Relaxed structures from a DFT study of Si at the Σ3 (112)[1-10] symmetric tilt grain boundary in fcc Rh

They can include metastable forms and reference structures, such as a clean host or a free molecule. Learned potentials proposed many of the starting structures, and made any amorphous part.

A slab (127 Rh and 1 Si atoms), relaxed in r2SCAN with the first 24 atoms held:
128
Lattice="5.3749 6.5829 0 -5.3749 6.5829 0 0 0 36.99" pbc="T T F"
Rh -4.706 7.118 16.522
Rh -2.018 7.118 16.522
Rh 0.669 7.118 16.522
Rh 3.356 7.118 16.522
Rh -0.675 2.756 17.149
Rh 2.013 2.756 17.149
Rh -0.675 9.339 17.149
Rh 2.013 9.339 17.149
Rh -2.019 4.884 17.958
Rh 0.669 4.884 17.958
Rh 3.357 4.884 17.958
Rh 0.669 11.467 17.958
Rh 0.669 1.593 19.028
Rh -2.018 8.175 19.028
Rh 0.669 8.175 19.028
Rh 3.356 8.175 19.028
Rh -3.362 6.047 19.837
Rh -0.675 6.047 19.837
Rh 2.013 6.048 19.837
Rh 4.7 6.047 19.837
Rh -2.019 3.826 20.464
Rh 0.669 3.826 20.464
Rh -2.018 10.409 20.464
Rh 0.669 10.409 20.464
Rh -3.363 4.999 6.494
Rh -0.675 4.999 6.495
Rh 2.012 4.999 6.494
Rh -0.675 11.582 6.495
Rh -4.708 7.141 7.213
Rh -2.021 7.141 7.213
Rh 0.667 7.141 7.213
Rh 3.355 7.141 7.213
Rh -0.676 2.733 7.859
Rh 2.012 2.733 7.858
Rh -0.676 9.315 7.858
Rh 2.012 9.316 7.858
Rh -2.019 4.937 8.711
Rh 0.668 4.937 8.711
Rh 3.356 4.937 8.711
Rh 0.668 11.52 8.711
Rh -3.363 7.16 9.507
Rh -0.676 7.16 9.507
Rh 2.011 7.16 9.507
Rh 4.699 7.16 9.507
Rh -2.019 2.759 10.218
Rh 0.669 2.759 10.218
Rh -2.018 9.342 10.218
Rh 0.669 9.342 10.219
Rh -3.362 4.94 11.01
Rh -0.674 4.94 11.01
Rh 2.013 4.94 11.01
Rh -0.674 11.523 11.01
Rh -4.706 7.132 11.806
Rh -2.019 7.132 11.806
Rh 0.669 7.132 11.806
Rh 3.356 7.133 11.806
Rh -0.674 2.756 12.542
Rh 2.013 2.756 12.542
Rh -0.674 9.338 12.542
Rh 2.013 9.338 12.542
Rh -2.019 4.952 13.347
Rh 0.669 4.952 13.347
Rh 3.356 4.952 13.347
Rh 0.669 11.534 13.347
Rh -3.362 7.139 14.148
Rh -0.675 7.139 14.148
Rh 2.013 7.139 14.147
Rh 4.7 7.139 14.148
Rh -2.018 2.741 14.848
Rh 0.669 2.741 14.848
Rh -2.018 9.324 14.848
Rh 0.669 9.324 14.848
Rh -3.362 4.951 15.678
Rh -0.675 4.951 15.678
Rh 2.013 4.95 15.678
Rh -0.675 11.533 15.678
Rh -0.674 1.659 21.314
Rh -3.365 8.24 21.306
Rh -0.674 8.241 21.307
Rh 2.016 8.24 21.307
Rh -4.706 6.032 22.139
Rh -2.017 6.032 22.138
Rh 0.667 6.032 22.137
Rh 3.356 6.032 22.139
Rh -0.675 3.847 22.841
Rh 2.013 3.846 22.836
Rh -0.675 10.427 22.835
Rh 2.012 10.429 22.836
Rh 0.669 1.657 23.641
Rh -2.017 8.241 23.635
Rh 0.667 8.242 23.635
Rh 3.356 8.24 23.641
Rh -3.36 6.039 24.444
Rh 2.01 6.04 24.444
Rh 4.7 6.045 24.45
Rh -0.675 6.047 24.452
Rh -2.018 3.842 25.182
Rh 0.668 3.842 25.182
Rh -2.019 10.421 25.18
Rh 0.67 10.421 25.18
Rh -3.381 8.231 25.943
Rh 2.031 8.231 25.943
Rh -0.675 1.652 25.986
Rh -0.675 8.236 25.966
Rh -2.013 6.048 26.774
Rh 0.661 6.047 26.775
Rh -4.701 6.052 26.768
Rh 3.35 6.052 26.768
Rh -0.676 3.862 27.495
Rh 2.013 3.865 27.484
Rh -0.675 10.45 27.477
Rh 2.011 10.448 27.485
Rh 0.685 1.647 28.287
Rh -2.017 8.216 28.262
Rh 0.667 8.216 28.26
Rh 3.338 8.23 28.286
Rh -3.364 6.024 29.106
Rh 2.013 6.023 29.105
Rh 4.699 6.019 29.13
Rh -0.675 6.064 29.204
Rh -2.044 3.84 29.785
Rh 0.693 3.84 29.785
Rh -2.003 10.432 29.781
Rh 0.651 10.433 29.781
Si -0.675 8.346 30.287
Rh -0.676 1.715 30.492
Rh -3.333 8.274 30.507
Rh 1.981 8.275 30.507

A slab (128 Rh and 1 Si atoms), relaxed in r2SCAN with the first 24 atoms held:
129
Lattice="5.3749 6.5829 0 -5.3749 6.5829 0 0 0 36.99" pbc="T T F"
Rh -4.706 7.118 16.522
Rh -2.018 7.118 16.522
Rh 0.669 7.118 16.522
Rh 3.356 7.118 16.522
Rh -0.675 2.756 17.149
Rh 2.013 2.756 17.149
Rh -0.675 9.339 17.149
Rh 2.013 9.339 17.149
Rh -2.019 4.884 17.958
Rh 0.669 4.884 17.958
Rh 3.357 4.884 17.958
Rh 0.669 11.467 17.958
Rh 0.669 1.593 19.028
Rh -2.018 8.175 19.028
Rh 0.669 8.175 19.028
Rh 3.356 8.175 19.028
Rh -3.362 6.047 19.837
Rh -0.675 6.047 19.837
Rh 2.013 6.048 19.837
Rh 4.7 6.047 19.837
Rh -2.019 3.826 20.464
Rh 0.669 3.826 20.464
Rh -2.018 10.409 20.464
Rh 0.669 10.409 20.464
Si 0.669 2.937 6.053
Rh -0.685 4.929 6.438
Rh 2.022 4.929 6.438
Rh -3.367 5.008 6.485
Rh -0.672 11.59 6.485
Rh -4.708 7.211 7.034
Rh -2.003 7.129 7.199
Rh 0.667 7.115 7.189
Rh 3.337 7.13 7.199
Rh -0.738 2.724 7.911
Rh 2.074 2.725 7.913
Rh -0.66 9.315 7.867
Rh 1.994 9.315 7.868
Rh -2.022 4.936 8.701
Rh 0.668 4.933 8.706
Rh 3.359 4.937 8.702
Rh 0.668 11.536 8.702
Rh -3.37 7.161 9.479
Rh -0.682 7.155 9.491
Rh 2.016 7.156 9.491
Rh 4.705 7.162 9.479
Rh 0.669 2.754 10.245
Rh 0.668 9.334 10.229
Rh -2.039 2.761 10.258
Rh -1.999 9.344 10.259
Rh -3.366 4.941 11.014
Rh -0.676 4.937 11.004
Rh 2.013 4.938 11.004
Rh -0.671 11.524 11.014
Rh -4.706 7.132 11.792
Rh -2.019 7.129 11.803
Rh 0.668 7.133 11.797
Rh 3.356 7.129 11.803
Rh -0.679 2.755 12.549
Rh 2.017 2.755 12.55
Rh -0.668 9.337 12.558
Rh 2.005 9.336 12.558
Rh -2.018 4.951 13.347
Rh 0.669 4.952 13.344
Rh 3.355 4.951 13.347
Rh 0.669 11.538 13.343
Rh -3.363 7.139 14.145
Rh -0.677 7.137 14.142
Rh 2.015 7.137 14.142
Rh 4.701 7.138 14.145
Rh -2.017 2.741 14.853
Rh 0.669 2.739 14.851
Rh -2.02 9.324 14.853
Rh 0.669 9.321 14.854
Rh -3.363 4.952 15.677
Rh -0.675 4.951 15.677
Rh 2.013 4.952 15.676
Rh -0.673 11.534 15.678
Rh -0.675 1.659 21.307
Rh -3.362 8.242 21.307
Rh -0.675 8.241 21.308
Rh 2.013 8.242 21.308
Rh -4.706 6.032 22.137
Rh -2.018 6.033 22.138
Rh 0.669 6.032 22.137
Rh 3.356 6.032 22.138
Rh -0.675 3.848 22.837
Rh 2.013 3.848 22.837
Rh -0.675 10.43 22.838
Rh 2.013 10.43 22.838
Rh 0.669 1.66 23.638
Rh -2.019 8.243 23.638
Rh 0.669 8.243 23.639
Rh 3.356 8.243 23.638
Rh -3.362 6.047 24.443
Rh -0.675 6.047 24.443
Rh 2.013 6.047 24.443
Rh 4.7 6.047 24.443
Rh -2.019 3.841 25.178
Rh 0.669 3.841 25.178
Rh -2.019 10.424 25.178
Rh 0.669 10.424 25.179
Rh -0.675 1.649 25.975
Rh -3.362 8.232 25.975
Rh -0.675 8.232 25.975
Rh 2.013 8.232 25.975
Rh -4.706 6.051 26.766
Rh -2.019 6.051 26.766
Rh 0.669 6.051 26.766
Rh 3.356 6.051 26.766
Rh -0.676 3.87 27.477
Rh 2.011 3.869 27.477
Rh -0.676 10.452 27.477
Rh 2.011 10.452 27.477
Rh 0.668 1.646 28.273
Rh -2.019 8.229 28.273
Rh 0.668 8.229 28.273
Rh 3.356 8.229 28.273
Rh -3.363 6.025 29.126
Rh -0.676 6.025 29.126
Rh 2.011 6.025 29.126
Rh 4.699 6.025 29.126
Rh -2.021 3.851 29.771
Rh 0.667 3.851 29.771
Rh -2.021 10.434 29.771
Rh 0.667 10.434 29.771
Rh -0.675 1.709 30.49
Rh -3.363 8.292 30.49
Rh -0.675 8.292 30.49
Rh 2.012 8.292 30.49

A slab (127 Rh and 1 Si atoms), relaxed in r2SCAN with the first 24 atoms held:
128
Lattice="5.3749 6.5829 0 -5.3749 6.5829 0 0 0 36.99" pbc="T T F"
Rh -4.706 7.118 16.522
Rh -2.018 7.118 16.522
Rh 0.669 7.118 16.522
Rh 3.356 7.118 16.522
Rh -0.675 2.756 17.149
Rh 2.013 2.756 17.149
Rh -0.675 9.339 17.149
Rh 2.013 9.339 17.149
Rh -2.019 4.884 17.958
Rh 0.669 4.884 17.958
Rh 3.357 4.884 17.958
Rh 0.669 11.467 17.958
Rh 0.669 1.593 19.028
Rh -2.018 8.175 19.028
Rh 0.669 8.175 19.028
Rh 3.356 8.175 19.028
Rh -3.362 6.047 19.837
Rh -0.675 6.047 19.837
Rh 2.013 6.048 19.837
Rh 4.7 6.047 19.837
Rh -2.019 3.826 20.464
Rh 0.669 3.826 20.464
Rh -2.018 10.409 20.464
Rh 0.669 10.409 20.464
Rh -3.363 5.004 6.496
Rh -0.675 5.004 6.496
Rh 2.012 5.004 6.496
Rh -0.675 11.586 6.496
Rh -4.708 7.145 7.215
Rh -2.021 7.146 7.215
Rh 0.667 7.145 7.215
Rh 3.354 7.146 7.215
Rh -0.676 2.736 7.86
Rh 2.012 2.736 7.86
Rh -0.676 9.319 7.86
Rh 2.012 9.319 7.86
Rh -2.019 4.941 8.713
Rh 0.668 4.941 8.713
Rh 3.356 4.941 8.713
Rh 0.668 11.524 8.713
Rh -3.364 7.164 9.509
Rh -0.676 7.164 9.509
Rh 2.011 7.164 9.509
Rh 4.699 7.164 9.509
Rh -2.019 2.762 10.22
Rh 0.669 2.762 10.22
Rh -2.019 9.345 10.22
Rh 0.669 9.345 10.22
Rh -3.362 4.943 11.012
Rh -0.675 4.943 11.012
Rh 2.013 4.943 11.012
Rh -0.675 11.526 11.012
Rh -4.706 7.135 11.807
Rh -2.019 7.135 11.808
Rh 0.669 7.135 11.807
Rh 3.356 7.135 11.808
Rh -0.674 2.758 12.543
Rh 2.013 2.758 12.543
Rh -0.674 9.341 12.543
Rh 2.013 9.341 12.543
Rh -2.019 4.954 13.348
Rh 0.669 4.954 13.348
Rh 3.356 4.953 13.348
Rh 0.669 11.537 13.348
Rh -3.362 7.14 14.148
Rh -0.675 7.14 14.148
Rh 2.013 7.14 14.149
Rh 4.7 7.14 14.149
Rh -2.018 2.742 14.849
Rh 0.669 2.742 14.848
Rh -2.018 9.325 14.849
Rh 0.669 9.325 14.849
Rh -3.362 4.951 15.678
Rh -0.674 4.951 15.678
Rh 2.012 4.951 15.678
Rh -0.674 11.534 15.678
Rh -0.676 1.658 21.308
Rh -3.362 8.241 21.308
Rh -0.675 8.241 21.308
Rh 2.014 8.241 21.308
Rh -4.708 6.031 22.134
Rh -2.018 6.033 22.138
Rh 0.671 6.03 22.134
Rh 3.357 6.029 22.137
Rh -0.675 3.846 22.835
Rh 2.015 3.844 22.836
Rh -0.677 10.427 22.836
Rh 2.012 10.428 22.835
Rh 0.668 1.654 23.635
Rh -2.019 8.244 23.643
Rh 0.669 8.237 23.635
Rh 3.356 8.239 23.644
Rh -3.362 6.05 24.443
Rh -0.675 6.05 24.443
Rh 2.012 6.043 24.446
Rh 4.701 6.043 24.446
Rh -2.018 3.848 25.183
Rh 0.656 3.842 25.151
Rh -2.018 10.428 25.186
Rh 0.681 10.425 25.15
Rh -0.676 1.654 25.978
Rh -3.368 8.236 25.973
Rh -0.67 8.236 25.972
Rh 2.013 8.237 25.978
Rh -4.707 6.047 26.77
Rh -2.018 6.039 26.763
Rh 0.671 6.046 26.77
Rh 3.357 6.051 26.771
Rh -0.671 3.87 27.472
Rh 2.02 3.857 27.499
Rh -0.683 10.441 27.498
Rh 2.007 10.454 27.473
Rh 0.66 1.634 28.282
Rh -2.02 8.234 28.25
Rh 0.676 8.217 28.281
Rh 3.355 8.228 28.288
Rh -3.358 6.049 29.123
Rh -0.678 6.048 29.123
Rh 2.03 5.999 29.141
Rh 4.684 6.001 29.141
Si -2.017 10.45 29.629
Rh -2.02 3.864 29.777
Rh 0.633 3.868 29.77
Rh 0.7 10.451 29.77
Rh -0.671 1.727 30.503
Rh 2.007 8.31 30.503
Rh -3.304 8.468 30.473
Rh -0.733 8.463 30.472
